Relaxed structures: Cmcm BaPdS2(010) on P63/mmc WSe2(0001)

1 cell of BaPdS2(010) on 4 of WSe2(0001), with [001] along [1-100]; the film is strained by +2.0% and −2.6% in the plane and +0.4% along its normal. The learned potential PET-MAD placed the film on the substrate, for up to three pairs of terminations. DFT then relaxed up to 6 Å on each side of the interface, with the rest of the substrate held and the rest of the film rigid, and the same atoms of each slab alone.

The interface (10 Ba, 10 Pd, 20 S, 32 Se and 16 W atoms), relaxed in r2SCAN+rVV10:
88
Lattice="0 5.7146 0 -6.5986 0 0 0 0 64" pbc="T T F"
Se -4.942 0.946 6.836
Se -1.643 0.946 6.836
Se -6.592 3.803 6.836
Se -3.293 3.803 6.836
W -6.595 1.898 8.499
W -3.296 1.898 8.499
W -4.945 4.755 8.499
W -1.646 4.755 8.499
Se -4.945 0.945 10.16
Se -1.646 0.945 10.16
Se -6.595 3.803 10.16
Se -3.296 3.803 10.16
Se -3.299 1.905 13.476
Se 0 1.905 13.476
Se -4.949 4.762 13.476
Se -1.65 4.762 13.476
W -4.949 0.952 15.142
W -1.65 0.952 15.142
W -3.299 3.81 15.142
W 0 3.81 15.142
Se -3.299 1.905 16.808
Se 0 1.905 16.808
Se -4.949 4.762 16.808
Se -1.65 4.762 16.808
Se -4.949 0.952 20.017
Se -1.65 0.952 20.017
Se -3.299 3.81 20.017
Se 0 3.81 20.017
W -3.299 1.905 21.683
W 0 1.905 21.683
W -4.949 4.762 21.683
W -1.65 4.762 21.683
Se -4.949 0.952 23.35
Se -1.65 0.952 23.35
Se -3.299 3.81 23.35
Se 0 3.81 23.35
Se -4.952 2.831 26.629
Se -1.647 2.831 26.629
Se -3.3 5.684 26.629
Se 0 5.684 26.614
W -3.3 1.877 28.284
W 0 1.857 28.286
W -4.962 4.743 28.293
W -1.637 4.743 28.293
Se -4.961 2.833 29.947
Se -1.638 2.833 29.947
Se -3.3 5.679 29.953
Se 0 5.684 29.982
Ba -3.3 1.912 32.86
S -5.041 4.803 33.247
S -1.566 4.804 33.246
Pd -0.004 0.517 34.279
Pd -0.004 3.373 34.274
S -5.018 1.945 35.334
S -1.587 1.944 35.337
Ba -3.302 4.784 35.913
Ba -0.001 1.93 38.035
S -4.897 4.803 38.645
S -1.707 4.774 38.643
Pd -3.3 0.499 39.666
Pd -3.3 3.356 39.656
S -4.898 1.947 40.678
S -1.705 1.913 40.677
Ba -0.002 4.789 41.287
Ba -3.301 1.93 43.392
S -5.006 4.774 44
S -1.598 4.803 44.002
Pd -0.001 0.499 45.023
Pd -0.001 3.356 45.013
S -5.004 1.913 46.035
S -1.598 1.947 46.035
Ba -3.301 4.789 46.644
Ba -0.001 1.93 48.749
S -4.897 4.803 49.359
S -1.707 4.774 49.358
Pd -3.3 0.499 50.38
Pd -3.3 3.356 50.37
S -4.898 1.947 51.392
S -1.705 1.913 51.392
Ba -0.002 4.789 52.001
Ba -3.298 1.924 54.111
S -5.005 4.79 54.708
S -1.602 4.786 54.706
Pd -0.004 0.503 55.768
Pd -0.004 3.353 55.762
S -5.017 1.931 56.805
S -1.59 1.929 56.806
Ba -3.305 4.783 57.18

The strained slab of Cmcm BaPdS2(010) alone (10 Ba, 10 Pd and 20 S atoms), relaxed in r2SCAN+rVV10:
40
Lattice="0 5.7146 0 -6.5986 0 0 0 0 38.4" pbc="T T F"
Ba -3.301 1.907 7.046
S -5.025 4.764 7.423
S -1.571 4.764 7.427
Pd -6.597 0.476 8.46
Pd -6.597 3.338 8.459
S -5.01 1.908 9.508
S -1.586 1.907 9.505
Ba -3.302 4.762 10.093
Ba -0.002 1.911 12.216
S -4.898 4.784 12.826
S -1.708 4.755 12.825
Pd -3.302 0.48 13.848
Pd -3.301 3.337 13.838
S -4.899 1.928 14.859
S -1.706 1.895 14.859
Ba -0.003 4.77 15.468
Ba -3.302 1.911 17.573
S -5.007 4.755 18.182
S -1.599 4.784 18.183
Pd -0.002 0.48 19.205
Pd -0.002 3.337 19.195
S -5.005 1.895 20.216
S -1.599 1.928 20.216
Ba -3.302 4.77 20.826
Ba -0.002 1.911 22.931
S -4.898 4.784 23.541
S -1.708 4.755 23.539
Pd -3.302 0.48 24.562
Pd -3.301 3.337 24.552
S -4.899 1.928 25.574
S -1.706 1.895 25.573
Ba -0.003 4.77 26.183
Ba -3.299 1.905 28.292
S -5.006 4.771 28.889
S -1.603 4.767 28.888
Pd -0.005 0.484 29.949
Pd -0.005 3.334 29.943
S -5.018 1.912 30.986
S -1.591 1.91 30.987
Ba -3.306 4.764 31.361
